Relaxed structures from a DFT study of interstitial Pd at the intrinsic stacking fault on (111) in Si (Fd-3m)

They can include metastable forms, forms that only their symmetry keeps from distorting, and reference structures, such as a clean host or a free molecule. Many lattices were held, and may come from another functional. Learned potentials proposed many of the starting structures, and made any amorphous part.

A periodic cell with the fault and a point defect at one site (1 Pd and 192 Si atoms), relaxed in r2SCAN:
193
Lattice="11.54 -6.6626 0 0 13.3252 0 0 0 25.1684" pbc="T T T"
Si 5.769 -3.33 2.332
Si 9.617 -3.331 2.332
Si 0.002 0.002 2.329
Si 3.846 0.002 2.335
Si 7.69 0.002 2.329
Si 1.924 3.331 2.335
Si 5.768 3.331 2.335
Si 9.615 3.332 2.332
Si 0 6.662 2.332
Si 3.846 6.66 2.329
Si 7.692 6.662 2.332
Si 1.923 9.995 2.332
Si 7.693 -4.441 3.113
Si 1.923 -1.109 3.118
Si 5.769 -1.109 3.118
Si 9.613 -1.108 3.111
Si 0.001 2.221 3.118
Si 3.846 2.221 3.123
Si 7.692 2.221 3.118
Si 1.924 5.552 3.118
Si 5.769 5.552 3.118
Si 9.62 5.555 3.11
Si 0 8.884 3.113
Si 3.846 8.88 3.111
Si 7.693 -4.442 5.466
Si 1.923 -1.109 5.473
Si 5.769 -1.109 5.473
Si 9.61 -1.107 5.463
Si 0.001 2.221 5.473
Si 3.846 2.221 5.478
Si 7.691 2.22 5.473
Si 1.924 5.551 5.473
Si 5.768 5.551 5.473
Si 9.622 5.556 5.463
Si -0.001 8.883 5.465
Si 3.846 8.876 5.463
Si 11.531 -2.216 6.241
Si 7.701 4.447 6.24
Si 3.846 11.095 6.241
Si 9.615 -5.55 6.252
Si 7.691 -2.223 6.252
Si 1.924 1.111 6.267
Si 5.768 1.111 6.267
Si 9.617 1.113 6.252
Si 3.846 4.44 6.267
Si 1.92 7.773 6.252
Si 5.772 7.773 6.252
Si 0.001 11.102 6.251
Si 9.612 -5.548 8.605
Si 7.691 -2.226 8.605
Si 11.523 -2.212 8.588
Si 1.927 1.113 8.623
Si 5.764 1.113 8.623
Si 9.619 1.114 8.605
Si 3.845 4.436 8.623
Si 7.708 4.451 8.588
Si 1.917 7.774 8.605
Si 5.774 7.774 8.605
Si 0.001 11.099 8.605
Si 3.845 11.086 8.588
Si 9.615 -3.329 9.399
Si 3.846 -0.033 9.392
Si 7.696 -0.002 9.379
Si 11.537 -0.001 9.399
Si 1.895 3.347 9.392
Si 5.797 3.347 9.391
Si 9.617 3.333 9.399
Si 3.846 6.667 9.379
Si 7.695 6.662 9.399
Si 11.535 6.66 9.378
Si 1.924 9.992 9.399
Si 5.768 9.992 9.399
Si 7.741 -0.026 11.742
Si 11.492 6.636 11.742
Si 3.848 6.718 11.742
Si 9.603 -3.335 11.773
Si 3.847 -0.143 11.753
Si 11.537 0.01 11.773
Si 9.627 3.328 11.773
Si 1.799 3.403 11.753
Si 5.891 3.402 11.751
Si 7.695 6.673 11.773
Si 1.912 9.985 11.773
Si 5.777 9.987 11.773
Pd 3.845 2.221 12.053
Si 9.609 -5.549 12.566
Si 7.691 -2.227 12.567
Si 11.477 -2.187 12.604
Si 1.816 1.048 12.596
Si 5.876 1.047 12.595
Si 9.623 1.115 12.566
Si 7.752 4.476 12.604
Si 3.845 4.565 12.595
Si 1.916 7.775 12.567
Si 5.777 7.777 12.566
Si 3.844 11.033 12.604
Si -0.001 11.097 12.566
Si 7.694 -2.22 14.941
Si 1.898 1.096 14.95
Si 5.794 1.096 14.949
Si 9.616 1.109 14.941
Si 11.538 4.442 14.941
Si 3.846 4.47 14.949
Si 1.924 7.774 14.941
Si 5.768 7.774 14.941
Si 9.616 7.772 14.941
Si 11.534 -2.218 14.966
Si 7.698 4.445 14.966
Si 3.846 11.098 14.966
Si 5.775 -3.334 15.737
Si 9.611 -3.335 15.736
Si 3.846 0.006 15.719
Si 7.707 -0.008 15.749
Si 1.928 3.328 15.719
Si 5.765 3.328 15.719
Si 9.621 3.327 15.736
Si 0 6.669 15.736
Si 3.846 6.678 15.749
Si 7.692 6.669 15.736
Si 11.525 6.654 15.75
Si 1.917 9.991 15.737
Si 5.772 -3.331 18.09
Si 9.614 -3.333 18.089
Si 3.846 0.001 18.076
Si 7.7 -0.004 18.098
Si 1.924 3.331 18.076
Si 5.768 3.331 18.076
Si 9.618 3.33 18.089
Si 0.001 6.665 18.09
Si 3.847 6.671 18.098
Si 7.692 6.665 18.089
Si 11.532 6.659 18.098
Si 1.92 9.994 18.09
Si 7.693 -4.441 18.876
Si 1.924 -1.109 18.868
Si 5.769 -1.109 18.868
Si 9.622 -1.113 18.877
Si 0.001 2.222 18.868
Si 3.846 2.221 18.863
Si 7.692 2.221 18.868
Si 9.611 5.549 18.877
Si 1.924 5.551 18.868
Si 5.77 5.551 18.868
Si 0 8.884 18.876
Si 3.846 8.89 18.877
Si 7.693 -4.441 21.229
Si 1.924 -1.11 21.223
Si 5.769 -1.109 21.223
Si 9.619 -1.112 21.229
Si 0.001 2.222 21.223
Si 3.846 2.221 21.219
Si 7.692 2.222 21.223
Si 1.923 5.552 21.223
Si 5.77 5.552 21.223
Si 9.614 5.551 21.229
Si 0 8.884 21.228
Si 3.847 8.887 21.229
Si 9.617 -5.552 22.009
Si 3.847 -2.218 22.011
Si 7.693 -2.219 22.009
Si 1.924 1.112 22.006
Si 5.769 1.112 22.006
Si 9.616 1.111 22.009
Si 0.002 4.441 22.011
Si 3.847 4.441 22.006
Si 7.691 4.441 22.011
Si 1.924 7.773 22.009
Si 5.77 7.773 22.009
Si 0 11.106 22.009
Si 9.617 -5.552 24.363
Si 3.846 -2.219 24.365
Si 7.693 -2.22 24.363
Si 1.924 1.112 24.361
Si 5.768 1.112 24.361
Si 9.616 1.111 24.363
Si 0.001 4.441 24.365
Si 3.846 4.441 24.361
Si 7.691 4.441 24.365
Si 1.923 7.773 24.363
Si 5.769 7.773 24.363
Si 0 11.105 24.363
Si 5.77 -3.33 25.146
Si 9.617 -3.331 25.146
Si 0.002 0.001 25.144
Si 3.846 0.002 25.148
Si 7.691 0.002 25.144
Si 1.924 3.331 25.148
Si 5.769 3.331 25.148
Si 9.616 3.332 25.146
Si 0 6.663 25.146
Si 3.847 6.661 25.144
Si 7.693 6.663 25.146
Si 1.923 9.995 25.146

A periodic cell with the fault and a point defect at one site (1 Pd and 192 Si atoms), relaxed in r2SCAN:
193
Lattice="11.54 -6.6626 0 0 13.3252 0 0 0 25.1684" pbc="T T T"
Si 5.755 -3.323 2.311
Si 9.617 -3.327 2.321
Si 0.004 -0.002 2.321
Si 3.846 0.002 2.331
Si 7.692 -0.001 2.332
Si 1.939 3.34 2.31
Si 5.772 3.331 2.332
Si 9.617 3.314 2.311
Si 0.001 6.662 2.331
Si 3.848 6.664 2.332
Si 7.69 6.661 2.321
Si 1.922 9.994 2.332
Si 7.676 -4.431 3.074
Si 1.924 -1.111 3.116
Si 5.768 -1.109 3.115
Si 9.617 -1.109 3.116
Si 0.019 2.232 3.073
Si 3.849 2.222 3.114
Si 7.694 2.219 3.115
Si 9.617 5.532 3.074
Si 1.926 5.553 3.114
Si 5.77 5.552 3.116
Si 0 8.881 3.115
Si 3.845 8.885 3.115
Si 7.657 -4.42 5.416
Si 0.037 2.243 5.415
Si 9.617 5.511 5.415
Si 1.924 -1.111 5.471
Si 5.768 -1.109 5.47
Si 9.616 -1.109 5.471
Si 3.848 2.222 5.47
Si 7.693 2.22 5.471
Si 1.925 5.553 5.47
Si 5.769 5.552 5.471
Si 0 8.883 5.471
Si 3.846 8.884 5.471
Si 9.618 -5.551 6.007
Si 3.847 -2.221 6.259
Si 7.693 -2.218 6.254
Si 1.926 1.11 6.254
Si 5.77 1.111 6.256
Si 9.617 1.112 6.259
Si 0.001 4.445 6.254
Si 3.846 4.442 6.259
Si 7.692 4.441 6.255
Si 1.924 7.774 6.256
Si 5.768 7.773 6.255
Si 0.002 11.103 6.255
Si 9.616 7.771 8.27
Si 3.844 -2.219 8.614
Si 7.688 -2.223 8.612
Si 1.924 1.117 8.612
Si 5.77 1.111 8.611
Si 9.616 1.108 8.614
Si 0.005 4.44 8.612
Si 3.85 4.444 8.614
Si 7.698 4.441 8.614
Si 11.535 4.439 8.613
Si 1.924 7.774 8.611
Si 5.771 7.778 8.613
Si 11.523 -6.652 9.329
Si 9.617 -3.35 9.327
Si 7.716 6.676 9.331
Si 5.768 -3.33 9.404
Si 3.846 0.003 9.401
Si 7.692 -0.001 9.401
Si 1.926 3.334 9.404
Si 5.773 3.332 9.401
Si 9.617 3.329 9.404
Si 0.002 6.662 9.401
Si 3.848 6.666 9.401
Si 1.921 9.994 9.401
Pd 9.629 -5.535 10.587
Si 11.525 -6.652 11.838
Si 5.771 -3.331 11.776
Si 9.618 -3.349 11.839
Si 3.847 0.002 11.774
Si 7.693 0 11.774
Si 1.925 3.333 11.775
Si 5.773 3.332 11.774
Si 9.617 3.332 11.776
Si 0.002 6.663 11.774
Si 3.848 6.665 11.774
Si 7.715 6.675 11.837
Si 1.923 9.995 11.774
Si 3.846 -2.219 12.566
Si 7.693 -2.222 12.566
Si 1.924 1.113 12.566
Si 5.771 1.111 12.567
Si 9.617 1.11 12.566
Si 0.002 4.442 12.566
Si 3.849 4.444 12.565
Si 7.695 4.444 12.565
Si 1.924 7.774 12.567
Si 5.773 7.774 12.566
Si -0.001 11.105 12.566
Si 9.617 7.771 12.907
Si 3.847 -2.219 14.939
Si 7.69 -2.22 14.942
Si 1.927 1.116 14.942
Si 5.771 1.112 14.94
Si 9.618 1.11 14.939
Si 0.006 4.443 14.942
Si 3.85 4.444 14.938
Si 7.698 4.44 14.942
Si 11.538 4.44 14.942
Si 1.925 7.774 14.94
Si 5.771 7.778 14.942
Si 9.619 -5.55 15.191
Si 5.769 -3.329 15.735
Si 3.848 0.001 15.73
Si 7.695 0.001 15.73
Si 1.928 3.335 15.734
Si 5.772 3.333 15.73
Si 9.618 3.33 15.734
Si 0.002 6.664 15.73
Si 3.849 6.664 15.73
Si 1.924 9.996 15.73
Si 9.619 -3.288 15.784
Si 0.038 -0.019 15.784
Si 7.661 6.644 15.784
Si 5.77 -3.33 18.088
Si 9.618 -3.31 18.124
Si 0.019 -0.009 18.124
Si 3.85 0 18.085
Si 7.695 0.002 18.085
Si 1.927 3.333 18.087
Si 5.77 3.331 18.085
Si 9.618 3.33 18.087
Si 0.002 6.665 18.085
Si 3.847 6.663 18.084
Si 7.677 6.653 18.124
Si 1.926 9.994 18.085
Si 7.692 -4.439 18.878
Si 1.94 -1.118 18.888
Si 5.773 -1.108 18.869
Si 9.618 -1.092 18.888
Si 0.005 2.224 18.877
Si 3.849 2.22 18.869
Si 7.693 2.222 18.869
Si 5.757 5.545 18.888
Si 9.618 5.549 18.878
Si 1.924 5.554 18.869
Si 0.003 8.885 18.869
Si 3.848 8.883 18.869
Si 7.693 -4.44 21.229
Si 1.931 -1.114 21.234
Si 5.772 -1.109 21.223
Si 9.618 -1.103 21.234
Si 0.004 2.222 21.229
Si 3.849 2.221 21.223
Si 7.694 2.221 21.223
Si 5.765 5.549 21.234
Si 9.618 5.55 21.229
Si 1.925 5.554 21.223
Si 0.003 8.883 21.223
Si 3.847 8.883 21.223
Si 9.618 -5.552 22.007
Si 3.851 -2.222 22.01
Si 7.695 -2.218 22.008
Si 1.928 1.11 22.007
Si 5.772 1.111 22.008
Si 9.618 1.114 22.009
Si 0.003 4.445 22.008
Si 3.845 4.44 22.009
Si 7.693 4.44 22.008
Si 1.925 7.773 22.008
Si 5.769 7.773 22.008
Si 0.004 11.103 22.008
Si 9.618 -5.552 24.361
Si 3.844 -2.219 24.358
Si 7.692 -2.219 24.36
Si 1.927 1.111 24.359
Si 5.771 1.11 24.362
Si 9.618 1.107 24.358
Si 0.003 4.444 24.359
Si 3.851 4.444 24.358
Si 7.694 4.439 24.36
Si 1.924 7.773 24.362
Si 5.768 7.774 24.36
Si 0.002 11.102 24.359
Si 5.765 -3.327 25.133
Si 9.618 -3.328 25.138
Si 0.004 -0.001 25.138
Si 3.848 0 25.146
Si 7.694 0 25.146
Si 1.931 3.335 25.132
Si 5.771 3.331 25.146
Si 9.618 3.324 25.133
Si 0.002 6.663 25.146
Si 3.848 6.663 25.146
Si 7.692 6.661 25.138
Si 1.924 9.994 25.146

A periodic cell with the fault and a point defect at one site (1 Pd and 192 Si atoms), relaxed in r2SCAN:
193
Lattice="11.54 -6.6626 0 0 13.3252 0 0 0 25.1684" pbc="T T T"
Si 9.601 -3.324 2.31
Si 3.85 -0.004 2.321
Si 7.692 0 2.331
Si 11.538 -0.002 2.331
Si 1.922 3.335 2.321
Si 5.784 3.339 2.31
Si 9.617 3.33 2.331
Si 3.847 6.66 2.331
Si 7.693 6.663 2.331
Si 11.535 6.659 2.321
Si 1.922 9.976 2.31
Si 5.768 9.992 2.331
Si 11.521 -4.432 3.073
Si 5.77 -1.112 3.115
Si 9.614 -1.111 3.115
Si 3.864 2.23 3.073
Si 7.694 2.221 3.114
Si 1.922 5.552 3.115
Si 5.771 5.552 3.114
Si 9.615 5.551 3.115
Si -0.001 8.88 3.114
Si 3.846 8.88 3.114
Si 7.691 8.883 3.114
Si 1.923 12.193 3.073
Si 11.503 -4.422 5.415
Si 3.883 2.241 5.415
Si 1.923 12.171 5.415
Si 5.771 -1.112 5.47
Si 9.615 -1.111 5.47
Si 7.694 2.221 5.469
Si 1.923 5.552 5.471
Si 5.77 5.551 5.47
Si 9.615 5.55 5.47
Si 0 8.881 5.47
Si 3.846 8.881 5.469
Si 7.692 8.883 5.47
Si 1.923 1.109 6.006
Si 7.693 -2.222 6.258
Si 5.773 1.109 6.254
Si 9.616 1.11 6.256
Si -0.001 4.443 6.255
Si 3.847 4.443 6.254
Si 7.692 4.44 6.258
Si 11.538 4.439 6.254
Si 1.923 7.773 6.258
Si 5.77 7.772 6.256
Si 9.614 7.771 6.254
Si 3.848 11.101 6.254
Si 1.918 1.113 8.271
Si 9.615 -5.547 8.613
Si 7.69 -2.22 8.613
Si 11.534 -2.225 8.613
Si 5.77 1.116 8.611
Si 9.616 1.11 8.611
Si 3.85 4.438 8.612
Si 7.695 4.442 8.613
Si 1.922 7.769 8.613
Si 5.769 7.772 8.611
Si 0.004 11.101 8.612
Si 3.841 11.1 8.611
Si 0.018 0.01 9.329
Si 3.829 0.009 9.326
Si 1.922 3.308 9.331
Si 9.613 -3.33 9.403
Si 7.692 0.002 9.4
Si 11.537 -0.002 9.4
Si 5.772 3.332 9.403
Si 9.619 3.33 9.401
Si 3.848 6.66 9.4
Si 7.693 6.664 9.401
Si 1.923 9.991 9.403
Si 5.767 9.992 9.4
Pd 1.938 1.094 10.586
Si 9.616 -3.332 11.775
Si 0.017 0.01 11.838
Si 3.831 0.008 11.84
Si 7.692 0.001 11.773
Si 11.538 -0.002 11.773
Si 1.922 3.309 11.836
Si 5.769 3.331 11.775
Si 9.618 3.331 11.773
Si 3.847 6.66 11.773
Si 7.693 6.663 11.773
Si 1.923 9.993 11.775
Si 5.768 9.992 11.773
Si 9.617 -5.552 12.565
Si 7.691 -2.221 12.565
Si 11.539 -2.223 12.565
Si 5.769 1.111 12.566
Si 9.616 1.11 12.566
Si 3.846 4.439 12.565
Si 7.694 4.441 12.565
Si 1.923 7.771 12.565
Si 5.769 7.772 12.566
Si 0.001 11.104 12.566
Si 3.845 11.103 12.566
Si 1.919 1.113 12.906
Si 9.615 -5.55 14.941
Si 7.691 -2.221 14.938
Si 11.536 -2.223 14.941
Si 5.772 1.113 14.942
Si 9.616 1.109 14.94
Si 3.85 4.44 14.942
Si 7.694 4.441 14.938
Si 1.923 7.77 14.938
Si 5.77 7.771 14.94
Si 0.002 11.1 14.942
Si 3.844 11.099 14.943
Si 1.924 1.109 15.19
Si 9.614 -3.331 15.733
Si 7.693 -0.001 15.73
Si 5.773 3.332 15.734
Si 9.617 3.33 15.729
Si 0 6.661 15.73
Si 3.847 6.661 15.729
Si 7.694 6.662 15.729
Si 1.923 9.989 15.734
Si 5.77 9.992 15.73
Si 3.883 -0.022 15.784
Si 1.923 3.371 15.784
Si 11.505 6.641 15.784
Si 9.614 -3.332 18.087
Si 3.864 -0.012 18.124
Si 7.694 -0.002 18.084
Si 5.771 3.331 18.087
Si 9.615 3.329 18.084
Si 1.923 3.35 18.124
Si -0.001 6.663 18.084
Si 3.846 6.663 18.084
Si 7.691 6.66 18.084
Si 11.522 6.651 18.124
Si 1.923 9.99 18.087
Si 5.771 9.991 18.085
Si 11.536 -4.441 18.877
Si 5.784 -1.12 18.888
Si 9.617 -1.111 18.868
Si 3.85 2.222 18.877
Si 7.693 2.218 18.868
Si 11.538 2.22 18.868
Si 9.602 5.543 18.887
Si 1.923 5.568 18.887
Si 5.768 5.552 18.868
Si 3.848 8.882 18.868
Si 7.692 8.88 18.868
Si 1.923 12.209 18.877
Si 11.537 -4.442 21.229
Si 5.775 -1.115 21.234
Si 9.615 -1.111 21.222
Si 3.848 2.221 21.229
Si 7.693 2.219 21.223
Si 11.538 2.218 21.222
Si 9.61 5.547 21.234
Si 1.922 5.558 21.234
Si 5.769 5.552 21.222
Si 3.846 8.881 21.222
Si 7.691 8.881 21.222
Si 1.922 12.211 21.229
Si 7.695 -2.224 22.009
Si 11.538 -2.22 22.008
Si 1.923 1.109 22.007
Si 5.772 1.108 22.008
Si 9.616 1.109 22.008
Si 3.847 4.443 22.007
Si 7.69 4.439 22.009
Si 11.537 4.438 22.007
Si 1.922 7.775 22.009
Si 5.769 7.772 22.007
Si 9.613 7.771 22.007
Si 3.848 11.101 22.007
Si 7.689 -2.22 24.358
Si 11.537 -2.22 24.359
Si 1.922 1.109 24.36
Si 5.772 1.11 24.359
Si 9.616 1.109 24.361
Si 3.848 4.442 24.359
Si 7.696 4.442 24.358
Si 11.538 4.437 24.359
Si 1.922 7.768 24.358
Si 5.769 7.772 24.361
Si 9.613 7.772 24.359
Si 3.846 11.1 24.359
Si 9.609 -3.329 25.132
Si 3.848 -0.003 25.138
Si 7.693 -0.001 25.145
Si 11.539 -0.001 25.145
Si 1.922 3.333 25.138
Si 5.775 3.334 25.132
Si 9.616 3.329 25.145
Si 3.846 6.661 25.145
Si 7.692 6.662 25.145
Si 11.537 6.66 25.137
Si 1.922 9.985 25.132
Si 5.769 9.992 25.145

A periodic cell with the fault and a point defect at one site (1 Pd and 192 Si atoms), relaxed in r2SCAN:
193
Lattice="11.54 -6.6626 0 0 13.3252 0 0 0 25.1684" pbc="T T T"
Si 9.614 -3.33 2.334
Si 0.003 0.002 2.331
Si 3.846 0.002 2.34
Si 7.69 0.002 2.331
Si 11.537 0.001 2.333
Si 1.925 3.33 2.34
Si 5.768 3.33 2.34
Si 9.619 3.333 2.334
Si 3.846 6.659 2.331
Si 7.696 6.664 2.334
Si 1.923 9.991 2.333
Si 5.77 9.991 2.333
Si 7.693 -4.442 3.122
Si 11.537 -4.44 3.115
Si 5.77 -1.114 3.115
Si 9.612 -1.108 3.114
Si 3.847 2.221 3.137
Si 7.696 2.222 3.116
Si 1.92 5.554 3.115
Si 5.773 5.554 3.115
Si 9.621 5.555 3.114
Si 0 8.883 3.122
Si 3.847 8.878 3.114
Si 1.923 12.212 3.115
Si 7.693 -4.442 5.478
Si 11.536 -4.444 5.468
Si 5.774 -1.113 5.468
Si 9.608 -1.106 5.467
Si 3.846 2.221 5.498
Si 7.697 2.219 5.468
Si 1.923 5.556 5.468
Si 5.77 5.556 5.468
Si 9.625 5.557 5.468
Si 0 8.884 5.478
Si 3.847 8.874 5.467
Si 1.92 12.213 5.467
Si 11.533 -2.217 6.234
Si 7.7 4.446 6.234
Si 3.847 11.097 6.234
Si 9.616 -5.551 6.264
Si 7.692 -2.221 6.263
Si 1.912 1.104 6.256
Si 5.781 1.104 6.257
Si 9.617 1.112 6.264
Si 3.847 4.455 6.256
Si 1.922 7.773 6.263
Si 5.771 7.773 6.263
Si 0.001 11.104 6.263
Si 9.618 -5.547 8.62
Si 7.686 -2.221 8.619
Si 11.468 -2.181 8.579
Si 1.859 1.074 8.599
Si 5.833 1.073 8.599
Si 9.615 1.117 8.62
Si 3.845 4.516 8.599
Si 7.763 4.482 8.58
Si 1.919 7.768 8.619
Si 5.774 7.769 8.619
Si 3.845 11.022 8.579
Si 0.005 11.103 8.619
Si 9.599 -3.332 9.41
Si 3.847 -0.146 9.414
Si 7.717 -0.013 9.43
Si 11.533 0.014 9.41
Si 9.633 3.331 9.41
Si 1.796 3.405 9.414
Si 5.895 3.404 9.414
Si 11.516 6.649 9.43
Si 3.847 6.69 9.43
Si 7.701 6.677 9.41
Si 1.913 9.98 9.409
Si 5.778 9.981 9.409
Pd 3.845 2.22 9.509
Si 9.614 -3.328 11.784
Si 3.846 -0.034 11.789
Si 7.694 -0.001 11.797
Si 11.536 0 11.784
Si 1.894 3.348 11.789
Si 5.798 3.348 11.789
Si 9.618 3.335 11.784
Si 3.846 6.664 11.796
Si 7.697 6.662 11.784
Si 11.538 6.662 11.797
Si 1.925 9.991 11.784
Si 5.768 9.991 11.784
Si 9.615 -5.548 12.579
Si 7.689 -2.224 12.579
Si 11.522 -2.211 12.6
Si 1.927 1.112 12.567
Si 5.765 1.112 12.566
Si 9.617 1.114 12.579
Si 3.846 4.437 12.566
Si 7.71 4.451 12.6
Si 1.918 7.772 12.578
Si 5.773 7.772 12.579
Si 0.003 11.101 12.579
Si 3.846 11.084 12.6
Si 1.923 1.111 14.94
Si 5.769 1.111 14.94
Si 3.846 4.442 14.94
Si 9.616 -5.55 14.951
Si 7.691 -2.222 14.951
Si 11.531 -2.217 14.965
Si 9.616 1.112 14.951
Si 7.7 4.446 14.965
Si 1.921 7.772 14.95
Si 5.771 7.772 14.95
Si 0.001 11.103 14.951
Si 3.846 11.096 14.965
Si 9.612 -3.332 15.744
Si 0.001 0.001 15.734
Si 3.846 0 15.732
Si 7.691 0.001 15.734
Si 11.538 0.004 15.744
Si 1.923 3.332 15.732
Si 5.77 3.332 15.732
Si 9.621 3.331 15.744
Si 3.846 6.661 15.734
Si 7.695 6.667 15.744
Si 1.92 9.99 15.744
Si 5.772 9.99 15.744
Si 5.771 -3.333 18.095
Si 9.614 -3.332 18.095
Si 0 0 18.088
Si 3.846 0 18.086
Si 7.691 0 18.088
Si 11.539 0.002 18.095
Si 1.923 3.331 18.086
Si 5.768 3.331 18.087
Si 9.617 3.33 18.095
Si 3.846 6.662 18.088
Si 7.693 6.664 18.095
Si 1.921 9.992 18.095
Si 7.693 -4.442 18.881
Si 1.923 -1.11 18.872
Si 5.768 -1.11 18.872
Si 9.615 -1.11 18.874
Si 0 2.221 18.872
Si 3.846 2.221 18.871
Si 7.692 2.221 18.873
Si 1.923 5.551 18.872
Si 5.769 5.551 18.872
Si 9.617 5.553 18.875
Si -0.001 8.883 18.881
Si 3.846 8.882 18.874
Si 7.692 -4.442 21.232
Si 1.923 -1.11 21.227
Si 5.768 -1.11 21.227
Si 9.615 -1.11 21.229
Si 0 2.221 21.227
Si 3.846 2.221 21.225
Si 7.691 2.221 21.227
Si 1.923 5.551 21.227
Si 5.769 5.551 21.227
Si 9.616 5.552 21.229
Si -0.001 8.883 21.232
Si 3.846 8.883 21.229
Si 9.617 -5.552 22.012
Si 3.846 -2.22 22.012
Si 7.692 -2.22 22.012
Si 1.923 1.111 22.011
Si 5.768 1.111 22.011
Si 9.615 1.111 22.012
Si 0 4.442 22.012
Si 3.846 4.441 22.011
Si 7.692 4.441 22.013
Si 1.923 7.772 22.011
Si 5.769 7.772 22.012
Si 0 11.105 22.012
Si 9.617 -5.552 24.365
Si 3.846 -2.22 24.367
Si 7.691 -2.22 24.365
Si 1.924 1.111 24.365
Si 5.768 1.111 24.365
Si 9.615 1.111 24.365
Si 0 4.441 24.367
Si 3.846 4.44 24.365
Si 7.692 4.441 24.368
Si 1.923 7.772 24.365
Si 5.769 7.772 24.365
Si 0 11.105 24.365
Si 9.615 -3.33 25.148
Si 0.001 0.001 25.147
Si 7.691 0.001 25.147
Si 11.538 0.001 25.148
Si 9.618 3.332 25.148
Si 3.846 6.661 25.147
Si 7.694 6.663 25.148
Si 1.923 9.992 25.148
Si 5.769 9.992 25.148
Si 3.846 0.002 25.153
Si 1.924 3.331 25.153
Si 5.768 3.331 25.153
